Relaxed structures from a DFT study of interstitial H near the interface of amorphous HfO2 on amorphous Al2O3

They can include metastable forms and reference structures, such as a clean host or a free molecule. Learned potentials proposed many of the starting structures, and made any amorphous part.

A periodic cell (Al104HHf80O316, charge +1), relaxed in HSE06:
501
Lattice="11 11 0 -11 11 0 0 0 23.3476" pbc="T T T"
Al 3.317 18.154 0.007
Al 3.301 7.148 0.077
O 0.763 4.521 0.152
O 0.767 15.508 0.158
Hf 0.06 17.547 0.24
Hf 0.04 6.55 0.261
Hf 1.174 9.503 0.349
Hf 1.191 20.505 0.343
Hf -6.302 13.29 0.441
O -1.324 3.073 0.502
O 3.76 5.443 0.542
O 7.199 7.3 0.542
O -8.588 11.171 0.522
O 2.404 11.173 0.453
Hf 4.699 13.269 0.452
O -1.324 14.057 0.528
O 3.773 16.444 0.514
O -3.878 7.23 0.625
Hf -2.835 12.826 0.806
Hf 8.159 12.855 0.791
Hf -6.484 9.988 0.956
Hf 4.533 9.982 1.033
Hf -2.953 8.924 1.073
Hf 8.105 8.962 1.079
O 1.75 18.604 1.147
O -0.913 19.245 1.143
O 1.745 7.61 1.176
O -0.96 8.216 1.152
O -6.574 7.812 1.32
O 4.432 7.803 1.377
O -2.413 10.967 1.462
O 8.594 11.003 1.453
O -3.543 4.942 1.576
O -3.552 16.011 1.591
O 1.005 1.946 1.68
O 1.007 12.949 1.694
O -4.687 9.816 1.789
O 6.335 9.808 1.816
Hf -5.653 5.806 1.856
Hf 5.329 5.783 1.901
O -0.83 5.619 2.002
O -6.604 12.137 2.001
O 4.384 12.083 1.983
O -5.949 14.738 1.973
O 5.046 14.719 1.952
O -0.826 16.638 1.998
Hf 0.078 3.768 2.16
Hf 0.072 14.785 2.164
O 0.823 9.907 2.322
O 0.88 20.869 2.344
O -7.575 9.922 2.619
O 3.365 9.912 2.639
O -3.951 12.744 2.607
O 7.026 12.746 2.581
Hf -8.649 11.714 2.754
Hf 2.339 11.729 2.764
O 1.62 4.426 3.082
Hf 2.874 7.971 3.1
O 1.625 15.419 3.077
Hf 2.899 18.987 3.054
Hf -0.379 8.394 3.155
O -2.566 9.027 3.157
O 8.46 9.042 3.16
Hf -0.336 19.353 3.155
Hf -2.573 5.256 3.314
O 3.875 6.248 3.345
Hf -2.575 16.266 3.334
O 3.895 17.261 3.307
Hf -3.608 10.881 3.367
Hf 7.399 10.899 3.376
O -1.458 3.479 3.531
O -4.398 6.448 3.483
O -1.46 14.494 3.536
O -4.413 17.463 3.501
O 1.129 7.243 3.71
Hf -5.707 13.606 3.677
Hf 5.309 13.636 3.683
O 1.177 18.201 3.69
O -7.517 12.814 4.141
O 3.495 12.822 4.125
O -1.59 6.96 4.173
O -1.582 17.962 4.176
O -3.905 3.951 4.333
O -3.908 14.959 4.329
O -9.733 11.844 4.447
O -2.031 11.566 4.476
O 8.98 11.573 4.473
O 1.274 11.858 4.453
Hf 2.623 5.108 4.646
O -6.471 15.21 4.627
O 4.523 15.232 4.612
Hf 2.614 16.155 4.624
Hf -3.538 7.917 4.735
Hf 7.467 7.932 4.732
O -4.639 9.737 4.715
O 6.367 9.745 4.717
O -7.761 8.526 4.927
O 3.233 8.52 4.961
O -0.257 9.178 4.989
O -0.232 20.157 4.983
O 6.477 12.545 5.141
Hf -2.613 13.508 5.054
Hf 8.405 13.512 5.067
O -4.541 12.552 5.153
Hf -0.232 11.122 5.495
Hf 10.772 11.107 5.49
O 1.897 3.485 5.591
O 1.915 14.511 5.583
Hf -5.281 5.546 5.659
Hf -5.276 16.55 5.65
O -3.247 17.036 5.741
O -3.253 6.032 5.752
O -5.236 7.573 5.861
O 5.774 7.582 5.872
O 1.336 6.04 6.045
Hf -6.354 9.271 6.016
Hf 4.653 9.277 6.03
O 1.326 17.055 6.047
O -0.936 5.082 6.14
Hf -0.465 7.172 6.075
O -6.817 11.251 6.086
O 4.188 11.259 6.08
Hf -8.369 12.608 6.109
Hf 2.639 12.625 6.101
O -0.938 16.093 6.143
Hf -0.479 18.182 6.093
O -0.718 2.072 6.194
O -2.434 8.597 6.224
O 8.576 8.606 6.221
O -0.718 13.083 6.185
O 3.818 5.858 6.469
O 3.811 16.865 6.464
O -9.59 11.013 6.832
O 1.415 11.022 6.83
O -2.89 3.173 6.921
O -2.892 14.171 6.91
Hf 0.639 4.121 7.036
O -6.655 13.8 7.008
O 4.355 13.805 6.997
Hf 0.639 15.122 7.021
Hf -5.35 12.227 7.199
Hf 5.655 12.229 7.199
O 0.92 8.203 7.306
O 0.907 19.204 7.321
O -1.098 10.623 7.407
O 9.9 10.62 7.413
O -4.721 5.001 7.532
Hf -2.567 5.112 7.49
O -3.271 11.816 7.514
O 7.731 11.816 7.519
O -4.718 16.001 7.522
Hf -2.571 16.108 7.488
Hf -3.073 9.828 7.584
Hf 7.93 9.829 7.59
Hf 2.553 6.955 7.654
O -5.113 10.104 7.677
O 5.889 10.108 7.68
Hf 2.542 17.954 7.658
O 1.599 2.414 7.845
O -7.299 8.686 7.829
O 3.709 8.688 7.84
O 1.608 13.419 7.834
O -1.401 6.925 7.854
O -1.424 17.931 7.861
Hf -1.573 1.796 8.098
Hf -1.578 12.799 8.088
O -0.927 3.803 8.43
O 1.516 5.331 8.404
Hf 0.644 9.933 8.36
O -0.934 14.805 8.422
O 1.517 16.317 8.397
Hf 0.638 20.937 8.371
Hf -6.115 15.024 8.628
Hf 4.879 15.024 8.628
O -7.127 11.775 8.668
O 3.879 11.777 8.663
O -5 13.35 8.934
O 5.998 13.352 8.932
O 4.136 5.889 9.318
O 4.124 16.884 9.31
O -0.01 0.805 9.379
O -2.611 9.233 9.373
O 8.385 9.236 9.381
Hf -6.717 9.913 9.415
Hf 4.288 9.918 9.425
O -0.008 11.805 9.367
O -2.613 5.484 9.538
O -2.624 16.477 9.538
Hf -8.776 12.648 9.618
Hf 2.222 12.64 9.608
O 3.187 3.507 9.681
O -8.877 10.335 9.742
O 2.127 10.333 9.737
O 3.188 14.496 9.696
Hf -1.573 7.332 9.866
O 2.237 7.304 9.92
O -0.003 8.678 9.913
Hf -1.586 18.33 9.87
O 2.219 18.298 9.905
O -0.015 19.68 9.921
O -2.12 2.185 10.009
O -5.211 8.452 10.011
O 5.793 8.456 10.027
O -2.126 13.179 9.998
Hf 2.209 5.234 10.291
Hf 2.195 16.228 10.288
O -5.154 10.935 10.424
O 5.86 10.943 10.421
Hf -1.41 4.065 10.533
Hf -1.421 15.058 10.526
O 0.787 3.826 10.58
O 0.772 14.811 10.558
O -5.383 14.975 10.796
O 5.619 14.98 10.793
Hf -6.455 7.129 10.865
Hf 4.547 7.133 10.877
Hf -5.4 12.885 10.88
Hf 5.593 12.89 10.879
O -0.494 6.059 11.03
O -0.501 17.053 11.017
Hf -3.756 9.599 11.068
Hf 7.249 9.607 11.08
O -7.373 8.939 11.218
O 3.636 8.947 11.23
O -7.286 12.501 11.247
O 3.717 12.461 11.25
Hf -0.805 0.86 11.308
Hf 1.525 8.882 11.343
Hf -0.81 11.845 11.291
Hf 1.514 19.884 11.337
O -2.63 7.867 11.496
O -2.634 18.869 11.504
O 1.287 1.469 11.585
O 1.28 12.452 11.571
O -2.756 11.269 11.761
O 8.249 11.275 11.776
O 3.211 5.961 12.019
O -4.858 6.489 12.018
O 6.14 6.481 12.036
O 3.203 16.966 12.001
O -0.828 2.718 12.124
O -2.753 4.437 12.052
Al -4.482 4.748 12.054
O -0.013 10.114 12.097
O -0.837 13.695 12.117
O -2.759 15.429 12.056
Al -4.49 15.737 12.065
O -0.004 21.127 12.105
Al 0.874 3.194 12.239
Al 0.864 14.178 12.213
Al -8.26 12.225 12.731
Al 2.726 12.213 12.723
O -4.525 13.074 12.7
O 6.458 13.07 12.702
Al -0.258 6.279 12.781
O 1.115 7.452 12.832
Al -0.269 17.278 12.767
O 1.103 18.453 12.815
Al -3.52 7.321 12.973
O -4.172 9.084 12.995
O 6.823 9.085 13.007
Al -3.522 18.321 12.98
O 0.641 4.787 13.127
O 0.625 15.779 13.09
O 2.131 10.45 13.211
O -8.872 10.488 13.234
Al -2.883 12.315 13.325
Al 8.115 12.33 13.331
O 2.244 13.931 13.322
O 2.236 2.917 13.375
O -1.938 6.338 13.576
Al 2.73 6.617 13.635
O -6.743 11.653 13.635
O -1.943 17.332 13.571
Al 2.731 17.637 13.608
O -1.189 11.711 13.679
O 4.208 11.676 13.703
O 9.827 11.743 13.677
O -4.422 4.604 13.848
Al -10.659 10.681 13.872
Al 0.334 10.656 13.855
O -4.434 15.57 13.861
Al -2.636 4.545 13.972
O -7.472 8.22 13.99
O 3.541 8.197 14.015
Al -2.64 15.529 13.967
Al -5.367 12.543 14.191
Al 5.621 12.551 14.203
O -2.375 2.811 14.293
Al -7.419 10.042 14.261
Al 3.559 10.018 14.281
O -2.372 13.796 14.292
O 4.364 5.86 14.509
O -3.984 11.46 14.526
O 7.013 11.47 14.524
O 4.364 16.885 14.466
Al 1.513 15.12 14.631
Al 1.511 4.107 14.691
O -4.258 7.309 14.738
O 6.743 7.301 14.748
Al -4.17 9.692 14.662
Al 6.824 9.706 14.67
O 0.876 12.214 14.809
O 0.856 1.209 14.903
Al -0.784 2.125 14.909
Al -0.779 13.109 14.888
Al -6.119 7.546 15.005
Al 4.889 7.524 15.032
O 1.933 16.87 15.041
O 1.942 5.862 15.091
Al -5.625 15.594 15.139
Al 5.372 15.629 15.111
O -0.163 9.638 15.221
O -0.189 20.642 15.206
O -5.829 9.504 15.291
O 5.169 9.514 15.313
O -0.161 14.8 15.329
O -0.175 3.816 15.361
O -5.777 13.773 15.415
O 5.23 13.828 15.372
O -2.768 9.163 15.604
O 8.219 9.174 15.619
O -2.583 5.207 15.803
O 3.034 10.784 15.812
O -7.9 10.855 15.779
O -2.574 16.185 15.792
Al -2.79 7.288 15.871
Al 2.219 12.387 15.919
O 2.442 14.244 15.904
Al -2.794 18.294 15.878
O 2.4 3.217 15.994
Al -8.809 12.37 16.036
O -1.014 7.078 16.208
O -1.028 18.074 16.206
Al -1.669 10.401 16.332
Al 9.324 10.421 16.331
O -1.327 12.199 16.31
O 9.631 12.217 16.311
Al -0.754 5.194 16.444
Al -0.752 16.171 16.415
Al 0.064 8.451 16.514
Al 0.041 19.456 16.494
O -6.72 7.338 16.663
O 4.317 7.371 16.703
Al 2.278 6.278 16.828
Al 2.287 17.293 16.769
O -5.143 15.889 16.877
O 5.824 15.875 16.879
Al -6.665 10.309 17.005
Al 4.369 10.328 16.996
Al 5.502 13.449 17.14
O 1.61 18.936 17.142
O 1.643 7.958 17.194
Al -5.484 13.372 17.181
Al -3.387 4.703 17.338
O 5.256 11.783 17.278
O -3.744 13.835 17.348
Al -3.365 15.637 17.314
O 0.737 16.505 17.315
O 0.731 5.527 17.364
O -5.655 11.691 17.431
O 7.246 13.878 17.374
O -3.654 7.142 17.467
Al -2.473 12.642 17.539
O -3.631 18.169 17.484
O -0.662 9.68 17.633
O -2.982 10.972 17.581
O 8.01 10.988 17.591
O 2.368 12.628 17.626
Al 8.503 12.668 17.55
O -0.658 20.705 17.622
O -8.496 12.564 17.742
Al 2.49 14.464 17.698
Al 2.549 3.402 17.783
Al -5.402 7.601 17.792
Al 5.634 7.639 17.819
O 3.2 5.189 17.906
O -1.39 15.363 17.928
O 3.184 16.198 17.85
O -1.398 4.421 17.958
O -5.506 9.312 18
O 5.552 9.367 18.05
O -8.058 10.078 18.193
O 3.012 10.143 18.309
Al 4.913 4.989 18.445
O -6.582 14.174 18.406
O 4.349 14.165 18.395
Al 4.867 15.975 18.442
Al -4.197 10.306 18.638
Al 2.134 8.703 18.729
Al 6.947 10.217 18.707
Al 2.107 19.661 18.681
O 1.193 14.591 18.932
O 1.182 3.553 18.955
Al 0.168 5.047 19.032
Al 2.475 11.646 19.049
Al 0.149 16.085 18.998
O -1.851 2.073 19.11
O -3.381 5.153 19.08
O -1.884 13.032 19.122
O -3.365 16.104 19.051
O -5.708 6.567 19.156
O 5.332 6.593 19.175
Al -0.366 10.382 19.227
Al -8.306 11.518 19.241
Al -2.95 17.936 19.241
Al -0.299 21.387 19.22
Al -2.999 7.015 19.259
O -1.286 6.967 19.528
O 7.756 8.844 19.488
O -3.403 8.902 19.461
O -10.131 11.638 19.547
O 0.731 11.723 19.477
O -1.224 17.781 19.488
Al -2.179 3.862 19.576
Al -2.163 14.813 19.57
O 0.695 9.051 19.706
O 0.657 19.979 19.66
O 1.145 17.25 19.948
O 3.049 18.932 19.946
O 1.11 6.282 19.967
O 3.07 7.938 19.982
O -4.315 11.44 20.084
O 6.74 11.424 20.068
Al 1.015 2.309 20.198
Al 0.908 13.402 20.201
O 2.693 12.944 20.251
O -8.234 13.003 20.278
Al 3.945 14.177 20.349
O -5.636 15.443 20.258
O 5.331 15.417 20.251
O -1.581 10.769 20.406
O 9.466 10.813 20.377
Al -7.011 14.224 20.386
Al 0.024 18.535 20.446
O -0.732 4.24 20.548
Al 0.009 7.595 20.468
O -7.222 10.655 20.528
Al -2.753 12.272 20.524
Al 8.295 12.305 20.505
O -0.68 15.126 20.533
Al 2.68 6.306 20.786
O 3.706 10.652 20.788
O 7.823 14.044 20.824
Al 2.709 17.304 20.776
O -3.151 14.042 20.855
Al -5.267 6.089 20.953
Al 5.76 6.081 20.966
O -3.759 7.022 20.969
O -3.7 17.972 20.959
O 2.994 4.545 21.122
Al -7.027 8.902 21.134
O 2.973 15.504 21.109
Al 7.318 8.7 21.187
Al -3.772 8.759 21.172
Al 4.05 8.752 21.232
Al -5.724 11.319 21.251
Al 5.408 11.299 21.287
O 5.709 9.381 21.39
O 5.059 13.197 21.37
O -5.925 13.262 21.424
O -5.354 9.393 21.548
H 3.131 11.041 21.459
Al -4.598 14.491 21.647
Al 6.365 14.485 21.602
O -6.676 6.954 21.696
O 4.367 6.961 21.735
O 0.495 2.424 21.907
O 0.49 13.406 21.939
Al 9.549 10.665 22.123
O 0.093 8.096 22.185
Al -1.488 10.628 22.151
O 0.059 19.053 22.15
O -2.546 12.017 22.306
O 8.477 12.041 22.288
Al -0.613 3.879 22.354
O -4.577 5.095 22.36
O 1.961 6.359 22.437
O -2.639 9.306 22.428
O 8.403 9.345 22.417
Al -0.623 14.859 22.376
O -4.574 16.105 22.388
O 1.95 17.335 22.419
O -1.553 5.542 22.724
O -1.545 16.508 22.708
O -7.878 8.967 22.774
O 3.177 8.95 22.825
Al 2.514 4.57 22.9
O 0.048 10.94 22.892
O -10.919 10.954 22.88
Al 2.519 15.562 22.89
O -5.834 11.409 23.029
O 5.215 11.353 23.041
O -8.165 13.812 23.228
O 2.846 13.799 23.225
Al 1.36 1.57 23.287
Al -3.224 5.709 23.328
Al 1.34 12.579 23.309
O -4.376 13.74 23.307
O 6.6 13.718 23.258
Al -3.208 16.732 23.331

A periodic cell (Al104HHf80O316, net moment 1 μB), relaxed in HSE06:
501
Lattice="11 11 0 -11 11 0 0 0 23.3476" pbc="T T T"
Al 3.308 7.126 0.044
Al 1.333 12.515 0.015
Al -3.21 16.703 0.001
Al 3.318 18.149 0.016
O 0.768 4.513 0.126
Hf 0.052 6.547 0.202
O 0.775 15.505 0.175
Hf 0.049 17.541 0.261
Hf 1.203 20.5 0.334
Hf -6.294 13.268 0.428
O -1.313 3.058 0.499
O 3.777 5.428 0.513
O 7.182 7.27 0.539
Hf 1.292 9.424 0.45
O -8.586 11.168 0.512
Hf 4.704 13.276 0.459
O -1.303 14.055 0.544
O 3.766 16.441 0.525
O -3.797 7.269 0.578
O 2.486 11.155 0.628
Hf -2.811 12.826 0.821
Hf 8.174 12.841 0.804
Hf -6.461 9.978 0.972
Hf -2.884 8.94 1.084
Hf 8.046 8.949 1.075
Hf 4.409 9.976 1.075
O 1.756 18.605 1.147
O -0.94 19.228 1.145
O 1.745 7.463 1.157
O -0.858 8.273 1.155
O -6.562 7.808 1.325
O 4.414 7.818 1.35
O -2.366 10.979 1.492
O 8.601 10.991 1.454
O -3.548 4.969 1.564
O -3.546 15.984 1.604
O 1.006 1.947 1.664
O 1.013 12.924 1.743
O -4.649 9.819 1.771
O 6.316 9.824 1.795
Hf -5.673 5.806 1.881
Hf 5.275 5.785 1.936
O -5.947 14.718 1.945
O -0.824 5.658 1.999
O -6.596 12.112 1.984
O 5.065 14.761 1.959
O -0.825 16.619 2.009
Hf 0.082 3.779 2.136
O 4.443 12.214 2.066
Hf 0.084 14.764 2.18
O 0.876 20.873 2.331
O 1.061 9.681 2.493
O -7.579 9.919 2.622
O -3.937 12.74 2.62
O 7.079 12.773 2.615
Hf -8.645 11.723 2.738
O 3.62 10.053 2.937
Hf 2.43 11.743 2.855
Hf 2.829 8.122 3.009
O 1.633 4.392 3.055
O 1.633 15.423 3.092
Hf 2.869 18.994 3.064
Hf -0.371 19.384 3.146
Hf -0.33 8.225 3.176
O -2.551 8.995 3.162
O 8.437 9.038 3.155
Hf -2.58 5.249 3.293
O 3.84 6.326 3.305
Hf -2.578 16.259 3.337
O 3.871 17.275 3.319
Hf -3.595 10.87 3.365
Hf 7.37 10.886 3.353
O -1.453 3.487 3.514
O -4.398 6.45 3.493
O -1.46 14.479 3.544
O -4.419 17.46 3.505
O 1.191 7.098 3.721
Hf -5.702 13.644 3.68
Hf 5.31 13.645 3.675
O 1.138 18.23 3.689
O -7.51 12.833 4.12
O -1.603 6.919 4.211
O 3.491 12.885 4.193
O -1.592 17.97 4.174
O -3.894 3.969 4.333
O -3.913 14.948 4.336
O -9.736 11.867 4.428
O -2.028 11.539 4.49
O 8.959 11.565 4.474
O 1.282 11.844 4.495
O -6.49 15.283 4.547
Hf 2.555 5.257 4.576
O 4.534 15.253 4.621
Hf 2.621 16.142 4.641
Hf -3.548 7.917 4.74
Hf 7.454 7.932 4.735
O -4.652 9.737 4.699
O 6.367 9.751 4.73
O -7.789 8.537 4.939
O 3.178 8.456 4.987
O -0.236 9.112 4.981
Hf 8.395 13.508 5.046
O -0.252 20.178 4.981
Hf -2.608 13.491 5.054
O -4.545 12.554 5.162
O 6.451 12.57 5.156
Hf -0.229 11.07 5.499
Hf 10.766 11.127 5.478
O 1.91 3.563 5.573
O 1.9 14.514 5.607
Hf -5.302 16.562 5.639
Hf -5.287 5.559 5.686
O -3.26 17.037 5.739
O -3.278 6.064 5.809
O -5.261 7.588 5.855
O 5.756 7.589 5.867
Hf -6.371 9.292 6.006
Hf 4.604 9.274 5.979
O 1.325 17.063 6.048
O 1.307 6.077 6.082
Hf -0.499 7.192 6.13
O -6.839 11.272 6.085
O 4.163 11.261 6.09
Hf 2.62 12.63 6.144
Hf -8.379 12.664 6.07
O -0.942 16.093 6.131
Hf -0.481 18.189 6.074
O -0.724 2.084 6.176
O -0.949 5.105 6.172
O -2.441 8.619 6.223
O 8.569 8.597 6.228
O -0.727 13.049 6.183
O 3.803 5.852 6.477
O 3.805 16.87 6.482
O -9.597 11.046 6.821
O -2.89 3.177 6.909
O 1.4 11.011 6.861
O -2.887 14.169 6.907
Hf 0.651 4.15 7.027
O -6.654 13.819 6.977
O 4.332 13.809 7.018
Hf 0.629 15.141 7.032
Hf -5.358 12.238 7.188
Hf 5.644 12.229 7.188
O 0.904 19.219 7.308
O 0.891 8.209 7.352
O -1.107 10.611 7.417
O 9.892 10.633 7.404
Hf -2.581 5.107 7.509
O -3.279 11.815 7.528
O 7.721 11.824 7.512
O -4.723 16.007 7.514
Hf -2.579 16.111 7.476
O -4.734 4.992 7.555
Hf 2.55 6.968 7.647
Hf -3.084 9.83 7.601
Hf 7.91 9.836 7.575
O -5.126 10.112 7.67
O 5.871 10.117 7.675
Hf 2.534 17.969 7.657
O 1.609 2.44 7.829
O -7.307 8.699 7.828
O 3.697 8.7 7.831
O -1.449 6.949 7.888
O 1.582 13.428 7.858
O -1.41 17.922 7.852
Hf -1.581 1.806 8.081
Hf -1.579 12.797 8.083
Hf 0.638 20.955 8.348
O -0.928 3.804 8.432
O 1.51 5.35 8.419
Hf 0.63 9.936 8.393
O -0.939 14.806 8.419
O 1.506 16.337 8.406
Hf -6.127 15.04 8.603
Hf 4.867 15.017 8.643
O -7.12 11.793 8.676
O 3.853 11.783 8.667
O 5.988 13.343 8.935
O -5.01 13.371 8.918
O 4.129 5.895 9.315
O 4.117 16.886 9.324
O -0.003 0.821 9.367
O -2.613 9.245 9.394
O 8.375 9.234 9.364
Hf -6.719 9.927 9.411
Hf 4.281 9.921 9.41
O -0.018 11.804 9.382
O -2.622 16.483 9.531
O -2.619 5.476 9.559
Hf 2.212 12.646 9.622
Hf -8.782 12.658 9.605
O 3.191 3.511 9.681
O -8.878 10.342 9.732
O 3.171 14.505 9.71
O 2.121 10.334 9.759
Hf -1.578 7.334 9.893
O 2.25 7.314 9.947
O -0.007 8.671 9.947
Hf -1.58 18.337 9.855
O 2.219 18.311 9.912
O -0.016 19.694 9.905
O -2.123 2.178 10.001
O -5.213 8.46 10.014
O 5.789 8.454 10.016
O -2.128 13.184 10.001
Hf 2.21 5.236 10.295
Hf 2.186 16.239 10.295
O -5.149 10.948 10.42
O 5.852 10.939 10.418
Hf -1.408 4.057 10.528
Hf -1.424 15.061 10.519
O 0.793 3.816 10.575
O 0.765 14.814 10.563
O -5.382 14.987 10.792
O 5.615 14.973 10.797
Hf -6.461 7.138 10.868
Hf 4.536 7.142 10.875
Hf -5.414 12.902 10.864
Hf 5.596 12.883 10.882
O -0.491 6.05 11.036
O -0.492 17.063 11.011
Hf -3.765 9.607 11.079
Hf 7.245 9.601 11.066
O -7.373 8.952 11.219
O 3.645 8.96 11.24
O -7.292 12.501 11.248
Hf -0.807 0.855 11.293
Hf -0.817 11.849 11.301
O 3.716 12.474 11.256
Hf 1.513 19.892 11.326
Hf 1.533 8.886 11.361
O -2.638 7.874 11.513
O -2.63 18.869 11.493
O 1.282 1.46 11.579
O 1.277 12.457 11.583
O -2.758 11.271 11.772
O 8.247 11.271 11.766
Al -4.482 4.748 12.05
O 3.217 5.954 12.025
O -4.862 6.489 12.02
O 6.139 6.493 12.032
O 3.203 16.971 12.008
O -0.83 2.706 12.119
O -2.755 4.426 12.052
O -0.014 10.12 12.108
O -0.841 13.702 12.122
O -2.756 15.44 12.051
Al -4.487 15.751 12.056
O -0.012 21.123 12.099
Al 0.873 3.184 12.232
Al 0.858 14.184 12.219
Al -8.265 12.215 12.727
Al 2.728 12.218 12.728
O -4.536 13.073 12.691
O 6.462 13.063 12.704
Al -0.254 6.27 12.786
O 1.117 7.445 12.845
Al -0.265 17.285 12.763
O 1.107 18.459 12.817
Al -3.527 7.32 12.982
O -4.186 9.085 13.005
O 6.832 9.086 13.002
Al -3.518 18.324 12.973
O 0.64 4.774 13.122
O 0.626 15.785 13.095
O -8.875 10.473 13.222
O 2.132 10.451 13.212
Al -2.889 12.324 13.326
Al 8.116 12.32 13.326
O 2.238 13.931 13.332
O 2.234 2.907 13.367
O -1.937 6.329 13.573
Al 2.739 6.61 13.639
O -6.756 11.65 13.648
O -1.939 17.338 13.57
Al 2.73 17.637 13.616
O -1.19 11.719 13.684
O 4.212 11.675 13.701
O 9.822 11.73 13.676
O -4.424 4.6 13.845
Al -10.662 10.67 13.865
Al 0.333 10.662 13.86
O -4.424 15.588 13.851
Al -2.637 4.535 13.963
O -7.465 8.213 13.998
O 3.541 8.196 14.018
Al -2.635 15.535 13.962
Al -5.376 12.545 14.185
Al 5.626 12.545 14.205
O -2.376 2.801 14.291
Al -7.428 10.032 14.262
Al 3.563 10.018 14.276
O -2.375 13.802 14.292
O 4.37 5.868 14.51
O -3.988 11.468 14.524
O 7.017 11.463 14.525
O 4.364 16.883 14.484
Al 1.515 15.113 14.64
Al 1.514 4.084 14.683
O -4.254 7.298 14.744
O 6.752 7.306 14.746
Al -4.169 9.704 14.668
Al 6.836 9.697 14.667
O 0.874 12.208 14.827
O 0.859 1.195 14.891
Al -0.784 2.11 14.903
Al -0.783 13.108 14.893
Al -6.112 7.544 15.017
Al 4.897 7.53 15.032
O 1.946 5.837 15.082
Al -5.611 15.606 15.13
Al 5.381 15.627 15.117
O 1.933 16.863 15.05
O -0.165 9.635 15.218
O -0.181 20.632 15.207
O -0.174 3.799 15.348
O -5.824 9.502 15.3
O 5.177 9.514 15.305
O -0.161 14.796 15.33
O -5.771 13.796 15.389
O 5.233 13.824 15.374
O -2.766 9.164 15.603
O 8.23 9.166 15.618
O -2.583 5.197 15.794
O -7.922 10.814 15.782
O 3.04 10.778 15.806
O -2.569 16.184 15.795
Al -2.786 7.284 15.873
Al 2.22 12.374 15.938
O 2.434 14.232 15.921
Al -2.782 18.283 15.875
O 2.399 3.192 15.988
Al -8.81 12.341 16.035
O -1.011 7.07 16.195
O -1.013 18.064 16.207
Al -1.661 10.397 16.333
Al 9.333 10.409 16.335
O -1.337 12.195 16.311
O 9.64 12.206 16.311
Al -0.763 5.173 16.427
Al -0.748 16.161 16.423
Al 0.066 8.441 16.503
Al 0.053 19.448 16.497
O -6.688 7.356 16.681
O 4.345 7.377 16.704
Al 2.254 6.246 16.818
Al 2.274 17.271 16.782
O -5.133 15.875 16.875
O 5.843 15.872 16.879
Al -6.641 10.296 16.997
Al 4.385 10.308 16.984
Al 5.505 13.436 17.14
O 1.619 18.92 17.148
O 1.647 7.935 17.165
Al -5.482 13.386 17.153
Al -3.368 4.67 17.333
O 0.714 5.501 17.349
O -5.688 11.717 17.348
O 5.259 11.771 17.274
Al -3.351 15.63 17.324
O 0.738 16.485 17.331
O -3.738 13.827 17.357
O 7.249 13.855 17.369
O -3.631 7.152 17.477
O -3.61 18.153 17.486
O -0.646 9.677 17.63
O -2.969 10.955 17.595
O 8.02 10.976 17.593
Al -2.473 12.63 17.554
O 2.4 12.608 17.644
Al 8.512 12.655 17.552
O -0.647 20.695 17.625
O -8.512 12.541 17.741
Al 2.508 14.446 17.717
Al 2.545 3.377 17.777
Al -5.373 7.614 17.805
Al 5.657 7.629 17.821
O -1.416 4.377 17.928
O 3.197 5.176 17.886
O -1.387 15.342 17.927
O 3.198 16.193 17.853
O -5.452 9.33 18.025
O 5.575 9.358 18.046
O -8.027 10.054 18.196
O 3.03 10.116 18.282
Al 4.908 4.977 18.432
O -6.59 14.163 18.39
O 4.367 14.165 18.394
Al 4.888 15.978 18.442
Al 2.159 8.672 18.696
Al -4.107 10.242 18.694
Al 6.96 10.209 18.716
Al 2.128 19.644 18.686
O 1.176 3.538 18.944
O 1.205 14.571 18.949
Al 0.156 5.041 19.023
Al 0.159 16.066 19.019
O -1.849 2.053 19.115
O -3.374 5.13 19.073
Al 2.54 11.617 19.07
O -1.852 13.009 19.127
O -3.344 16.093 19.063
O -5.679 6.571 19.163
O 5.348 6.568 19.164
Al -0.317 10.366 19.227
Al -8.29 11.495 19.238
Al -2.93 17.924 19.246
Al -0.289 21.367 19.23
Al -2.966 6.975 19.261
O -1.24 6.871 19.471
O 7.774 8.835 19.486
O -3.307 8.863 19.499
O 0.792 11.691 19.499
O -1.204 17.77 19.492
Al -2.173 3.84 19.573
O -10.116 11.614 19.553
Al -2.147 14.793 19.577
O 0.719 9.009 19.674
O 0.674 19.961 19.661
O 1.149 6.258 19.922
O 3.11 7.906 19.932
O 1.163 17.236 19.953
O 3.068 18.916 19.952
O -4.253 11.406 20.104
O 6.747 11.416 20.075
Al 1.028 2.292 20.186
Al 0.955 13.371 20.223
O -5.615 15.413 20.238
O 5.347 15.418 20.247
O 2.732 12.944 20.254
O -8.222 12.984 20.267
Al 0.032 7.55 20.425
O -1.503 10.759 20.432
O 9.475 10.796 20.387
Al -6.99 14.197 20.367
Al 3.973 14.18 20.356
O -0.726 4.23 20.532
O -7.19 10.634 20.523
Al 8.302 12.289 20.515
O -0.675 15.13 20.544
Al 0.042 18.521 20.456
Al -2.69 12.245 20.551
Al 2.713 6.281 20.749
O 3.707 10.653 20.732
O 7.843 14.035 20.837
Al 2.722 17.293 20.79
O -3.127 14.007 20.855
Al 5.785 6.049 20.954
Al -5.25 6.083 20.958
O -3.717 6.991 20.979
O -3.693 17.965 20.95
O 3.018 4.519 21.096
Al -6.995 8.881 21.138
O 2.992 15.495 21.124
Al -3.706 8.729 21.215
Al 4.065 8.723 21.195
Al 7.317 8.69 21.182
Al -5.69 11.291 21.245
Al 5.408 11.291 21.303
O 5.71 9.381 21.365
H 3.137 11.019 21.419
O -5.904 13.23 21.401
O 5.088 13.196 21.365
O -5.307 9.363 21.524
Al -4.578 14.458 21.634
Al 6.385 14.475 21.615
O -6.659 6.946 21.704
O 4.391 6.936 21.709
O 0.498 2.412 21.892
O 0.515 13.395 21.956
O 0.045 8.03 22.129
Al 9.546 10.643 22.136
Al -1.362 10.627 22.183
O 0.067 19.052 22.157
Al -0.616 3.864 22.341
O -2.438 12.014 22.33
O 8.477 12.023 22.294
O -4.582 5.086 22.367
O 1.978 6.334 22.385
O -2.567 9.332 22.441
O 8.39 9.331 22.42
Al -0.601 14.848 22.387
O -4.542 16.07 22.363
O 1.955 17.329 22.424
O -1.559 5.498 22.713
O 3.142 8.917 22.734
O -1.539 16.497 22.721
O -7.855 8.96 22.774
Al 2.524 4.557 22.873
O -10.916 10.946 22.876
O 0.186 10.948 22.948
Al 2.519 15.547 22.904
O 5.132 11.348 23.048
O -5.823 11.38 23.017
O -8.155 13.799 23.209
O 2.843 13.779 23.242
Al 1.36 1.563 23.275
Al -3.219 5.715 23.312
O -4.359 13.697 23.292
O 6.612 13.706 23.272
